Relaxed point defects in NaAlP2 (P212121)

Each is one defect in a periodic cell, named by the atoms that it adds and removes. Nearby atoms may have rearranged, and its site needn't be the most stable one. Unless it was free, the lattice is the bulk crystal's, which may come from another functional.

One interstitial P atom (Al16Na16P33, charge +1), relaxed in r2SCAN:
65
Lattice="10.3386 0 0 5.1693 -10.271 0 0 0 -13.6181" pbc="T T T"
Al 8.404 -10.236 -13.583
Al 10.978 -7.652 -13.564
Al 5.778 -7.645 -13.593
Al 3.26 -5.11 -13.575
Al 8.42 -5.045 -13.488
P 14.344 -8.504 -12.336
P 12.79 -6.908 -12.269
P 4.027 -3.281 -12.263
P 9.254 -3.252 -12.253
P 2.424 -1.734 -12.274
P 7.64 -1.722 -12.324
P 9.202 -8.482 -12.171
P 7.598 -6.899 -12.113
Na 11.793 -9.667 -10.865
Na 11.738 -4.37 -10.834
Na 6.369 -9.578 -10.696
Na 6.389 -3.748 -10.597
P 6.139 -6.62 -10.435
Na 13.796 -7.152 -9.661
Na 3.623 -1.756 -9.67
Na 9.039 -1.793 -9.681
Na 9.204 -7.246 -9.531
P 6.582 -5.946 -8.331
P 2.681 -4.419 -8.258
P 7.883 -9.618 -8.162
P 13.007 -9.601 -8.194
P 8.041 -4.313 -8.191
P 6.256 -0.902 -8.181
P 11.458 -6.006 -8.136
P 1.108 -0.886 -8.122
Al 4.516 -5.19 -6.996
Al 7.163 -7.812 -6.855
Al 12.246 -7.814 -6.827
Al 9.724 -5.154 -6.77
Al 1.922 -2.685 -6.803
Al 7.114 -2.634 -6.818
Al 4.499 -0.097 -6.793
Al 9.649 -0.039 -6.817
P 3.735 -6.938 -5.608
P 10.456 -8.554 -5.47
P 5.326 -8.501 -5.547
P 8.882 -6.959 -5.472
P 5.346 -3.511 -5.542
P 3.753 -1.937 -5.483
P 10.471 -3.374 -5.404
P 8.861 -1.81 -5.446
Na 1.191 -0.783 -4.014
Na 6.31 -0.76 -3.954
Na 6.368 -5.93 -3.938
Na 11.523 -5.901 -3.914
Na 14.381 -8.454 -2.895
Na 3.993 -3.348 -2.856
Na 9.192 -8.42 -2.826
Na 9.164 -3.336 -2.813
P 11.753 -9.408 -1.35
P 10.264 -0.688 -1.416
P 6.67 -9.366 -1.335
P 5.054 -5.861 -1.337
P 10.159 -5.879 -1.267
P 6.661 -4.312 -1.284
P 11.784 -4.335 -1.313
P 5.012 -0.731 -1.344
Al 13.582 -10.246 -0.097
Al 5.818 -2.504 -0.004
Al 11.015 -2.481 -0.042

One interstitial P atom (Al16Na16P33, charge +3), relaxed in r2SCAN:
65
Lattice="10.3386 0 0 5.1693 -10.271 0 0 0 -13.6181" pbc="T T T"
Al 5.856 -7.626 -13.565
Al 3.353 -5.135 -13.597
Al 11.214 -2.529 -13.614
Al 8.524 0 -13.563
Al 8.505 -10.245 -13.549
P 9.166 -3.359 -12.52
P 7.906 -6.755 -12.406
P 9.341 -8.395 -12.285
P 4.125 -3.336 -12.268
P 14.492 -8.484 -12.202
P 12.914 -6.907 -12.222
P 2.56 -1.759 -12.2
P 7.665 -1.798 -12.247
P 8.873 -5.088 -11.19
Na 6.494 -9.64 -10.755
Na 11.833 -9.504 -10.836
Na 11.837 -4.596 -10.787
Na 6.148 -4.152 -10.487
Na 8.854 -1.706 -9.59
Na 3.699 -7.053 -9.543
Na 3.598 -1.81 -9.546
Na 9.24 -7.374 -9.434
P 7.76 -9.559 -8.164
P 12.943 -9.521 -8.161
P 2.614 -4.385 -8.167
P 1 -0.844 -8.16
P 6.174 -0.796 -8.225
P 6.206 -6.004 -8.114
P 11.404 -5.97 -8.083
P 7.748 -4.489 -8.089
Al 6.945 -2.562 -6.874
Al 7.006 -7.814 -6.783
Al 12.182 -7.771 -6.773
Al 9.623 -5.17 -6.767
Al 4.385 -5.131 -6.815
Al 1.798 -2.619 -6.815
Al 4.404 -0.011 -6.816
Al 9.568 -0.019 -6.802
P 10.365 -8.516 -5.46
P 3.671 -6.966 -5.51
P 8.775 -6.958 -5.465
P 5.192 -3.351 -5.51
P 10.363 -3.361 -5.451
P 3.611 -1.807 -5.498
P 8.736 -1.833 -5.535
P 5.22 -8.557 -5.418
Na 11.549 -5.834 -4.104
Na 6.299 -5.875 -4.044
Na 1.184 -0.75 -3.966
Na 6.341 -0.699 -3.975
Na 9.173 -3.16 -2.898
Na 9.179 -8.466 -2.837
Na 14.309 -8.418 -2.82
Na 3.993 -3.216 -2.847
P 10.433 -5.904 -1.497
P 6.635 -4.287 -1.467
P 5.118 -5.908 -1.356
P 11.956 -4.288 -1.356
P 11.927 -9.461 -1.306
P 5.122 -0.703 -1.304
P 10.335 -0.748 -1.28
P 6.713 -9.419 -1.238
Al 8.543 -5.115 -0.398
Al 11.171 -7.628 -0.018
Al 5.878 -2.531 -0.01

One interstitial P atom (Al16Na16P33, charge -1), relaxed in r2SCAN:
65
Lattice="10.3386 0 0 5.1693 -10.271 0 0 0 -13.6181" pbc="T T T"
Al 8.459 -5.096 -13.572
Al 11.162 -7.727 -13.525
P 4.177 -3.316 -12.397
P 2.57 -1.789 -12.386
P 14.476 -8.473 -12.312
P 12.944 -6.845 -12.256
P 9.402 -3.334 -12.288
P 7.77 -1.804 -12.257
P 9.719 -8.919 -12.137
P 7.206 -6.405 -12.149
P 8.189 -7.934 -10.928
Na 12.157 -9.504 -10.815
Na 12.236 -4.072 -10.763
Na 6.181 -9.911 -10.712
Na 6.153 -4.235 -10.55
Na 9.375 -5.633 -10.204
Na 4.091 -0.777 -10.184
Na 3.802 -6.984 -9.601
Na 8.761 -1.985 -9.503
P 11.359 -6.005 -8.153
P 7.67 -9.739 -8.097
P 12.909 -9.624 -8.095
P 6.136 -6.033 -8.078
P 2.613 -4.457 -8.094
P 7.718 -4.473 -8.1
P 0.901 -1.002 -8.053
P 6.149 -0.914 -8.109
Al 6.964 -7.873 -6.858
Al 12.096 -7.814 -6.813
Al 9.542 -5.269 -6.789
Al 6.932 -2.697 -6.754
Al 4.319 -0.134 -6.755
Al 4.369 -5.226 -6.726
Al 1.782 -2.73 -6.748
Al 9.509 -0.12 -6.722
P 5.163 -8.58 -5.455
P 10.327 -8.602 -5.455
P 8.721 -7.058 -5.476
P 3.543 -7.037 -5.446
P 10.314 -3.499 -5.413
P 5.157 -3.446 -5.394
P 3.548 -1.901 -5.386
P 8.725 -1.924 -5.401
Na 6.341 -5.935 -4.072
Na 6.314 -0.794 -4.034
Na 1.154 -0.735 -4.001
Na 11.458 -5.983 -3.925
Na 14.393 -8.464 -2.814
Na 9.185 -8.442 -2.795
Na 9.212 -3.353 -2.788
Na 4.013 -3.331 -2.784
P 5.127 -5.854 -1.506
P 11.955 -9.439 -1.38
P 11.839 -4.401 -1.379
P 6.764 -4.305 -1.449
P 5.211 -0.766 -1.449
P 10.386 -0.702 -1.362
P 6.797 -9.376 -1.264
P 10.258 -5.986 -1.24
Al 3.372 -5.136 -0.073
Al 11.125 -2.551 -0.075
Al 6.003 -2.532 -0.071
Al 5.875 -7.563 -0.006
Al 3.451 -0.02 -0.023
Al 8.535 -0.008 -0.021

One interstitial P atom (Al16Na16P33, charge +2, atomic moments summing to 0.5 μB), loosely relaxed in r2SCAN:
65
Lattice="10.3386 0 0 5.1693 -10.271 0 0 0 -13.6181" pbc="T T T"
Al 8.396 -10.226 -13.565
Al 10.946 -7.651 -13.562
Al 5.813 -7.619 -13.599
Al 3.272 -5.076 -13.58
Al 8.421 -5.031 -13.485
P 14.325 -8.475 -12.385
P 12.802 -6.904 -12.312
P 4.023 -3.258 -12.273
P 2.418 -1.725 -12.258
P 7.632 -1.731 -12.308
P 9.249 -3.253 -12.227
P 9.196 -8.474 -12.145
P 7.605 -6.891 -12.105
Na 11.761 -9.688 -10.846
Na 11.732 -4.346 -10.828
Na 6.401 -9.599 -10.695
Na 6.36 -3.716 -10.563
P 6.129 -6.611 -10.453
Na 13.785 -7.137 -9.656
Na 3.626 -1.751 -9.657
Na 9.042 -1.803 -9.661
Na 9.213 -7.215 -9.513
P 6.571 -5.963 -8.328
P 2.699 -4.417 -8.268
P 7.897 -9.62 -8.159
P 13.01 -9.609 -8.209
P 8.04 -4.344 -8.207
P 6.261 -0.915 -8.191
P 11.482 -6.006 -8.146
P 1.124 -0.878 -8.111
Al 4.519 -5.192 -6.993
Al 7.165 -7.822 -6.85
Al 12.252 -7.825 -6.834
Al 9.735 -5.165 -6.783
Al 1.936 -2.691 -6.807
Al 7.119 -2.649 -6.829
Al 4.514 -0.112 -6.792
Al 9.646 -0.042 -6.824
P 5.322 -8.505 -5.55
P 3.739 -6.945 -5.613
P 10.458 -8.557 -5.476
P 8.889 -6.958 -5.478
P 5.355 -3.519 -5.543
P 3.763 -1.947 -5.479
P 8.869 -1.823 -5.464
P 10.479 -3.385 -5.42
Na 6.365 -5.922 -3.95
Na 1.188 -0.786 -4.017
Na 11.522 -5.901 -3.924
Na 6.321 -0.788 -3.949
Na 14.378 -8.457 -2.9
Na 3.986 -3.348 -2.868
Na 9.157 -8.417 -2.848
Na 9.156 -3.343 -2.837
P 10.26 -0.684 -1.399
P 6.67 -9.363 -1.325
P 11.743 -9.41 -1.331
P 10.143 -5.881 -1.274
P 5.057 -5.847 -1.328
P 6.665 -4.308 -1.284
P 11.772 -4.34 -1.291
P 5.005 -0.716 -1.328
Al 8.401 -0.01 -0.091
Al 5.821 -2.502 -0.009
Al 11.002 -2.481 -0.022

Na in place of one Al atom (Al15Na17P32, charge +2), loosely relaxed in r2SCAN:
64
Lattice="10.3386 0 0 5.1693 -10.271 0 0 0 -13.6181" pbc="T T T"
Al 6.04 -2.559 -13.572
Al 3.718 -0.026 -13.526
Al 13.685 -10.17 -13.396
Na 5.453 -6.907 -13.132
P 13.018 -6.808 -12.656
P 7.884 -7.635 -12.649
P 9.372 -3.49 -12.449
P 2.621 -1.695 -12.312
P 9.808 -8.523 -12.214
P 4.18 -3.279 -12.236
P 7.858 -1.88 -12.207
P 13.992 -8.477 -11.748
Na 6.385 -9.624 -10.859
Na 11.76 -4.532 -10.893
Na 11.685 -9.918 -10.63
Na 6.221 -3.622 -10.277
Na 8.819 -7 -9.697
Na 9.075 -2.005 -9.572
Na 3.435 -1.8 -9.563
Na 3.686 -6.98 -9.39
P 7.746 -9.547 -8.231
P 6.206 -5.958 -8.185
P 11.374 -5.999 -8.243
P 2.603 -4.397 -8.208
P 1 -0.854 -8.156
P 12.915 -9.65 -8.098
P 7.812 -4.41 -8.149
P 6.157 -0.928 -8.099
Al 6.973 -7.781 -6.856
Al 12.127 -7.79 -6.865
Al 9.606 -5.208 -6.849
Al 4.4 -5.14 -6.842
Al 7.005 -2.678 -6.756
Al 1.818 -2.642 -6.822
Al 9.573 -0.082 -6.761
Al 4.348 -0.025 -6.825
P 3.601 -6.981 -5.574
P 5.197 -8.541 -5.463
P 10.345 -8.518 -5.507
P 8.752 -6.957 -5.514
P 10.404 -3.455 -5.487
P 5.167 -3.378 -5.457
P 3.568 -1.803 -5.472
P 8.813 -1.893 -5.408
Na 6.208 -5.973 -4.241
Na 11.67 -5.857 -4.088
Na 6.411 -0.665 -4.121
Na 0.912 -0.948 -3.834
Na 8.891 -3.855 -3.085
Na 9.217 -8.409 -2.917
Na 3.906 -3.041 -2.921
Na 14.486 -8.367 -2.764
P 4.911 -5.505 -1.79
P 12.087 -9.573 -1.467
P 10.359 -5.891 -1.502
P 11.796 -4.162 -1.486
P 5.322 -0.842 -1.411
P 6.696 -4.483 -1.154
P 0.294 -0.147 -0.902
P 7.163 -8.927 -0.845
Al 11.269 -7.697 -0.271
Al 3.337 -4.798 -0.208
Al 8.556 -5.407 -0.058
Al 11.13 -2.387 -0.027

Na in place of one Al atom (Al15Na17P32, charge +1, atomic moments summing to 0.5 μB), relaxed in r2SCAN:
64
Lattice="10.3386 0 0 5.1693 -10.271 0 0 0 -13.6181" pbc="T T T"
Al 6.065 -2.552 -13.614
Al 13.733 -10.16 -13.45
Al 3.711 -0.032 -13.534
Na 5.423 -6.862 -13.096
P 7.859 -7.657 -12.688
P 12.955 -6.735 -12.471
P 9.373 -3.519 -12.388
P 4.204 -3.287 -12.296
P 2.629 -1.715 -12.315
P 9.771 -8.555 -12.177
P 7.883 -1.866 -12.249
P 14.017 -8.51 -11.789
Na 6.361 -9.582 -10.87
Na 11.778 -4.523 -10.885
Na 11.759 -9.888 -10.655
Na 6.27 -3.63 -10.366
Na 8.845 -7.01 -9.716
Na 9.075 -2.004 -9.602
Na 3.459 -1.779 -9.591
Na 3.622 -7.009 -9.453
P 7.727 -9.554 -8.226
P 6.19 -5.97 -8.21
P 11.354 -6.004 -8.215
P 2.581 -4.403 -8.206
P 7.79 -4.412 -8.157
P 12.906 -9.629 -8.086
P 0.979 -0.856 -8.144
P 6.147 -0.917 -8.118
Al 6.95 -7.782 -6.859
Al 4.386 -5.159 -6.857
Al 12.116 -7.794 -6.841
Al 9.58 -5.211 -6.839
Al 6.981 -2.669 -6.776
Al 1.799 -2.649 -6.82
Al 9.546 -0.075 -6.751
Al 4.34 -0.035 -6.828
P 3.59 -6.98 -5.559
P 5.186 -8.539 -5.454
P 10.318 -8.523 -5.504
P 8.725 -6.963 -5.512
P 10.379 -3.454 -5.48
P 5.157 -3.394 -5.481
P 3.562 -1.82 -5.478
P 8.785 -1.891 -5.414
Na 6.22 -5.938 -4.218
Na 11.672 -5.844 -4.05
Na 6.408 -0.643 -4.102
Na 0.941 -0.973 -3.843
Na 8.933 -3.791 -3.018
Na 9.276 -8.374 -2.879
Na 3.961 -3.072 -2.906
Na 4.212 -8.343 -2.731
P 4.926 -5.528 -1.804
P 12.096 -9.507 -1.453
P 10.357 -5.917 -1.466
P 11.784 -4.187 -1.485
P 5.345 -0.802 -1.416
P 6.729 -4.458 -1.211
P 0.321 -0.218 -0.957
P 7.164 -8.951 -0.892
Al 11.282 -7.672 -0.16
Al 3.338 -4.873 -0.225
Al 8.53 -5.409 -0.055
Al 11.125 -2.428 -0.007

Na in place of one P atom (Al16Na17P31, charge +2), relaxed in r2SCAN:
64
Lattice="10.3386 0 0 5.1693 -10.271 0 0 0 -13.6181" pbc="T T T"
Al 6.019 -2.538 -13.604
P 9.408 -8.506 -12.381
P 4.289 -8.506 -12.301
P 7.825 -6.946 -12.334
P 13.028 -6.938 -12.259
P 9.417 -3.361 -12.288
P 4.212 -3.332 -12.307
P 7.835 -1.785 -12.313
P 2.632 -1.749 -12.305
Na 11.703 -9.673 -11.002
Na 6.742 -4.445 -11.005
Na 6.713 -9.607 -10.819
Na 11.799 -4.515 -10.8
Na 8.986 -7.097 -9.652
Na 3.805 -2.167 -9.686
Na 8.924 -1.782 -9.692
Na 3.825 -7.193 -9.649
P 6.123 -5.644 -8.408
P 12.569 -9.485 -8.309
P 7.708 -4.106 -8.228
P 5.849 -0.78 -8.203
P 0.762 -0.622 -8.058
P 7.485 -9.332 -7.959
P 2.412 -4.309 -8.042
P 11.195 -5.864 -7.912
Al 6.626 -7.393 -6.966
Al 14.396 -9.973 -6.902
Al 4.342 -5.147 -6.928
Al 9.355 -10.204 -6.791
Al 12.024 -7.765 -6.825
Al 9.326 -4.95 -6.762
Al 1.573 -2.466 -6.769
Al 6.779 -2.456 -6.814
P 4.236 -7.585 -6.02
P 8.493 -6.816 -5.485
P 5.024 -3.388 -5.46
P 8.506 -1.469 -5.463
P 10.124 -8.376 -5.41
P 10.039 -3.103 -5.423
P 3.448 -1.788 -5.439
Na 7.148 -9.4 -4.578
Na 10.927 -5.591 -4.081
Na 6.039 -0.548 -4.091
Na 6.434 -5.591 -3.93
Na 1.466 -2.213 -3.344
Na 14.272 -8.441 -3.011
Na 8.559 -2.612 -2.786
Na 4.374 -3.369 -2.665
Na 9.485 -8.294 -2.548
P 6.815 -9.475 -1.531
P 12.018 -9.467 -1.37
P 5.226 -5.924 -1.389
P 12.032 -4.315 -1.362
P 5.274 -0.78 -1.388
P 10.404 -0.775 -1.395
P 10.461 -5.883 -1.342
P 6.808 -4.354 -1.296
Al 6.047 -7.713 -0.083
Al 3.428 -0.015 -0.094
Al 11.251 -7.67 -0.006
Al 3.455 -5.156 -0.002
Al 8.648 -5.15 -0.023
Al 11.189 -2.545 -0.01
Al 8.641 0 -0.018

Na in place of one P atom (Al16Na17P31, charge +1, atomic moments summing to 0.4 μB), loosely relaxed in r2SCAN:
64
Lattice="10.3386 0 0 5.1693 -10.271 0 0 0 -13.6181" pbc="T T T"
Al 3.451 -5.076 -13.576
Al 6.01 -2.474 -13.553
P 9.412 -8.437 -12.395
P 4.287 -8.456 -12.303
P 7.817 -6.893 -12.333
P 13.018 -6.894 -12.27
P 9.433 -3.308 -12.286
P 2.598 -1.664 -12.278
P 7.855 -1.729 -12.292
P 4.182 -3.246 -12.245
Na 11.658 -9.675 -11.035
Na 6.719 -4.354 -10.995
Na 11.806 -4.481 -10.815
Na 6.716 -9.481 -10.741
Na 8.957 -1.748 -9.678
Na 3.747 -7.138 -9.625
Na 8.979 -7.035 -9.57
Na 3.657 -2.032 -9.607
P 6.143 -5.638 -8.45
P 12.613 -9.51 -8.396
P 5.882 -0.798 -8.265
P 7.749 -4.118 -8.238
P 2.367 -4.379 -8.07
P 0.875 -0.576 -8.096
P 7.579 -9.265 -7.835
P 11.173 -5.936 -7.713
Al 14.446 -9.978 -6.981
Al 4.35 -5.15 -6.978
Al 6.665 -7.297 -6.883
Al 12.108 -7.887 -6.764
Al 1.6 -2.477 -6.816
Al 6.806 -2.455 -6.842
Al 9.509 -10.175 -6.731
Al 9.243 -4.991 -6.647
P 4.248 -7.599 -6.084
P 5.037 -3.397 -5.476
P 10.077 -3.08 -5.462
P 3.461 -1.799 -5.491
P 8.543 -1.441 -5.48
P 8.288 -6.662 -5.284
P 10.479 -8.62 -5.242
Na 7.369 -9.366 -4.603
Na 11.027 -5.792 -4.231
Na 5.991 -5.813 -3.966
Na 6.001 -0.844 -4.042
Na 13.91 -9.228 -3.527
Na 1.478 -2.171 -3.388
Na 8.744 -3.09 -2.899
Na 9.479 -8.224 -2.583
Na 4.351 -3.356 -2.629
P 6.81 -9.429 -1.53
P 11.984 -9.44 -1.358
P 10.46 -5.796 -1.388
P 10.38 -0.727 -1.437
P 5.217 -5.835 -1.332
P 12.043 -4.24 -1.348
P 5.239 -0.744 -1.338
P 6.793 -4.278 -1.237
Al 8.569 -10.218 -0.079
Al 6.035 -7.664 -0.098
Al 13.801 -10.216 -0.031
Al 11.243 -7.6 -0.039
Al 8.648 -5.096 -0.012
Al 11.18 -2.47 -0.017

Al in place of one Na atom (Al17Na15P32, charge +2), relaxed in r2SCAN:
64
Lattice="10.3386 0 0 5.1693 -10.271 0 0 0 -13.6181" pbc="T T T"
Al 13.703 -10.217 -13.587
Al 11.184 -7.62 -13.583
Al 8.551 -5.103 -13.591
Al 5.957 -2.486 -13.596
Al 5.881 -7.66 -13.545
Al 3.345 -5.077 -13.517
Al 11.057 -2.455 -13.505
P 7.732 -1.731 -12.257
P 9.215 -8.482 -12.238
P 14.468 -8.459 -12.194
P 7.703 -6.872 -12.248
P 12.894 -6.864 -12.192
P 4.18 -3.257 -12.186
P 9.307 -3.316 -12.21
P 2.654 -1.635 -12.158
Na 11.96 -9.507 -10.855
Na 6.729 -4.412 -10.931
Al 8.256 -10.024 -10.673
Na 11.752 -4.388 -10.721
Na 8.911 -6.581 -9.673
Na 8.883 -1.765 -9.662
Na 3.831 -7.115 -9.604
Na 4.355 -2.747 -9.345
P 7.608 -9.672 -8.406
P 6.1 -5.853 -8.264
P 12.875 -9.511 -8.183
P 7.714 -4.317 -8.2
P 0.887 -0.951 -8.215
P 6.12 -0.789 -8.238
P 11.266 -5.966 -8.134
P 2.507 -4.432 -8.087
Al 6.879 -7.694 -7.025
Al 4.31 -0.03 -6.921
Al 9.495 -0.043 -6.856
Al 12.074 -7.755 -6.828
Al 4.332 -5.168 -6.782
Al 9.483 -5.115 -6.806
Al 1.717 -2.636 -6.793
Al 6.922 -2.568 -6.83
P 5.197 -8.537 -5.592
P 10.228 -8.52 -5.56
P 8.63 -6.97 -5.613
P 3.572 -6.999 -5.495
P 5.116 -3.332 -5.503
P 3.514 -1.77 -5.518
P 8.682 -1.768 -5.458
P 10.259 -3.361 -5.423
Na 6.204 -0.691 -4.07
Na 6.277 -5.921 -3.98
Na 11.472 -5.792 -4.007
Na 1.102 -0.738 -4.017
Na 9.125 -8.387 -2.922
Na 14.313 -8.416 -2.875
Na 4.035 -3.325 -2.825
Na 9.086 -3.192 -2.79
P 6.692 -9.376 -1.372
P 5.162 -0.731 -1.367
P 11.891 -9.414 -1.312
P 5.112 -5.858 -1.27
P 10.363 -5.839 -1.3
P 6.724 -4.312 -1.272
P 10.33 -0.726 -1.311
P 11.917 -4.226 -1.221
Al 8.491 -10.226 -0.13

Al in place of one Na atom (Al17Na15P32, charge -2), relaxed in r2SCAN:
64
Lattice="10.3386 0 0 5.1693 -10.271 0 0 0 -13.6181" pbc="T T T"
Al 3.678 -5.136 -13.452
Al 6.008 -2.686 -13.509
Al 8.502 -10.171 -13.442
Al 11.097 -2.26 -13.297
P 9.511 -8.334 -12.456
P 7.894 -6.845 -12.429
P 7.774 -1.671 -12.374
P 4.277 -8.453 -12.265
P 12.985 -6.928 -12.336
P 9.287 -3.299 -12.232
P 4.711 -3.77 -11.965
P 2.174 -1.101 -11.778
Na 12.235 -4.085 -11.033
Na 11.883 -9.491 -10.949
Na 6.711 -5.055 -10.688
Na 9.41 -6.845 -9.99
Na 4.243 -2.032 -9.916
Al 1.556 -0.073 -9.822
Na 3.748 -6.946 -9.66
Na 8.29 -2.181 -9.712
P 8.13 -8.946 -8.609
P 10.583 -1.36 -8.469
P 12.802 -9.447 -8.19
P 2.486 -4.438 -8.166
P 6.135 -0.808 -8.178
P 11.231 -5.962 -8.064
P 6.003 -5.896 -7.982
P 7.601 -4.38 -8.04
Al 9.445 -10.139 -7.065
Al 6.97 -7.757 -6.955
Al 1.534 -2.626 -7.016
Al 9.371 -0.119 -6.918
Al 12.037 -7.752 -6.767
Al 9.422 -5.164 -6.745
Al 4.214 -5.097 -6.698
Al 6.825 -2.562 -6.726
P 3.285 -1.599 -5.8
P 5.166 -8.622 -5.638
P 4.866 -3.153 -5.456
P 10.249 -8.564 -5.447
P 3.568 -7.037 -5.448
P 8.656 -6.994 -5.423
P 10.242 -3.366 -5.427
P 8.628 -1.807 -5.362
Na 6.292 -5.908 -4.118
Na 11.338 -5.946 -4.084
Na 1.133 -0.676 -4.061
Na 6.261 -0.84 -3.867
Na 14.442 -8.461 -2.873
Na 9.204 -8.643 -2.782
Na 4.057 -3.28 -2.668
Na 9.321 -3.214 -2.73
P 5.252 -5.915 -1.461
P 6.815 -4.306 -1.505
P 6.827 -9.451 -1.395
P 11.891 -9.514 -1.397
P 10.625 -5.571 -1.366
P 10.399 -0.726 -1.368
P 5.11 -0.832 -1.172
P 12.184 -4.029 -0.892
Al 11.256 -7.555 -0.177
Al 8.632 -5.026 -0.107
Al 13.782 -10.19 -0.041
Al 6.047 -7.658 -0.029

Al in place of one Na atom (Al17Na15P32, charge +1, atomic moments summing to 0.3 μB), relaxed in r2SCAN:
64
Lattice="10.3386 0 0 5.1693 -10.271 0 0 0 -13.6181" pbc="T T T"
Al 13.682 -10.21 -13.589
Al 5.863 -7.642 -13.561
Al 11.118 -7.617 -13.559
Al 3.32 -5.075 -13.56
Al 5.929 -2.481 -13.613
Al 11.07 -2.45 -13.544
P 7.661 -6.824 -12.277
P 9.304 -3.314 -12.257
P 7.717 -1.74 -12.268
P 9.183 -8.43 -12.232
P 14.44 -8.439 -12.214
P 12.864 -6.847 -12.213
P 4.15 -3.266 -12.233
P 2.614 -1.649 -12.173
Na 6.722 -4.402 -10.937
Na 11.905 -9.563 -10.83
Na 11.774 -4.366 -10.751
Al 8.617 -10.172 -10.608
Na 8.868 -6.651 -9.687
Na 8.913 -1.751 -9.676
Na 3.841 -7.13 -9.632
Na 4.386 -2.705 -9.392
P 7.653 -9.648 -8.389
P 12.889 -9.523 -8.164
P 6.103 -5.866 -8.241
P 7.71 -4.319 -8.19
P 0.915 -0.923 -8.191
P 11.272 -5.97 -8.147
P 2.516 -4.426 -8.106
P 6.15 -0.811 -8.126
Al 6.89 -7.724 -7.016
Al 4.304 -0.031 -6.886
Al 12.075 -7.758 -6.828
Al 4.329 -5.167 -6.782
Al 9.488 -5.125 -6.815
Al 1.732 -2.632 -6.795
Al 6.938 -2.588 -6.773
Al 9.514 -0.044 -6.834
P 5.191 -8.523 -5.568
P 8.628 -6.962 -5.602
P 10.232 -8.508 -5.539
P 3.561 -6.993 -5.489
P 5.116 -3.358 -5.471
P 3.52 -1.789 -5.494
P 10.285 -3.384 -5.428
P 8.714 -1.786 -5.435
Na 6.205 -0.689 -4.06
Na 6.273 -5.896 -3.991
Na 11.47 -5.821 -4.004
Na 1.105 -0.718 -4.018
Na 9.137 -8.387 -2.895
Na 14.317 -8.396 -2.85
Na 4.01 -3.304 -2.807
Na 9.126 -3.208 -2.786
P 6.686 -9.365 -1.376
P 5.129 -0.709 -1.36
P 11.867 -9.396 -1.3
P 10.326 -5.853 -1.326
P 5.1 -5.848 -1.308
P 6.699 -4.285 -1.325
P 11.882 -4.239 -1.273
P 10.312 -0.709 -1.327
Al 8.466 -10.205 -0.084
Al 8.515 -5.09 -0.013

Al in place of one P atom (Al17Na16P31, charge +2), relaxed in r2SCAN:
64
Lattice="10.3386 0 0 5.1693 -10.271 0 0 0 -13.6181" pbc="T T T"
Al 8.527 -5.151 -13.595
Al 5.929 -2.531 -13.609
Al 11.097 -2.545 -13.591
Al 8.497 -0.02 -13.6
P 9.314 -8.503 -12.317
P 14.478 -8.483 -12.302
P 7.71 -6.942 -12.284
P 12.884 -6.916 -12.298
P 4.152 -3.358 -12.276
P 2.558 -1.787 -12.266
P 9.311 -3.366 -12.245
P 7.715 -1.793 -12.246
Na 6.615 -9.517 -10.944
Na 6.659 -4.432 -10.894
Na 11.873 -4.339 -10.898
Na 11.851 -9.528 -10.828
Na 9.132 -6.88 -9.852
Na 3.75 -6.926 -9.73
Na 8.969 -1.916 -9.716
Na 3.885 -1.842 -9.733
P 7.88 -9.65 -8.349
P 1.095 -0.912 -8.285
P 2.558 -4.456 -8.203
P 6.36 -0.665 -8.154
P 11.29 -5.991 -8.114
P 7.608 -4.499 -8.106
P 13.092 -9.322 -7.987
P 6.015 -6.103 -7.938
Al 7.211 -7.906 -6.99
Al 1.813 -2.672 -6.86
Al 9.719 -0.169 -6.925
Al 9.478 -5.181 -6.803
Al 7.01 -2.549 -6.842
Al 4.452 -0.036 -6.843
Al 4.241 -5.049 -6.652
Al 12.079 -7.622 -6.621
Al 4.702 -7.916 -6.176
P 10.336 -3.394 -5.484
P 5.232 -3.287 -5.463
P 3.578 -1.802 -5.533
P 8.83 -1.757 -5.47
P 10.324 -8.571 -5.385
P 8.704 -7.039 -5.446
P 13.643 -6.587 -5.078
Na 11.217 -5.7 -3.942
Na 6.529 -5.628 -3.925
Na 6.385 -0.733 -3.922
Na 1.421 -1.109 -3.732
Na 4.083 -3.411 -2.791
Na 9.225 -8.477 -2.7
Na 14.246 -8.291 -2.651
Na 9.195 -3.202 -2.704
P 6.696 -9.477 -1.387
P 5.169 -5.877 -1.367
P 5.128 -0.787 -1.369
P 11.884 -9.487 -1.338
P 10.31 -5.887 -1.339
P 6.754 -4.31 -1.317
P 11.894 -4.31 -1.339
P 10.287 -0.782 -1.327
Al 5.927 -7.678 -0.031
Al 11.1 -7.683 -0.02
Al 3.358 -5.138 -0.012
Al 3.332 -0.023 -0.023
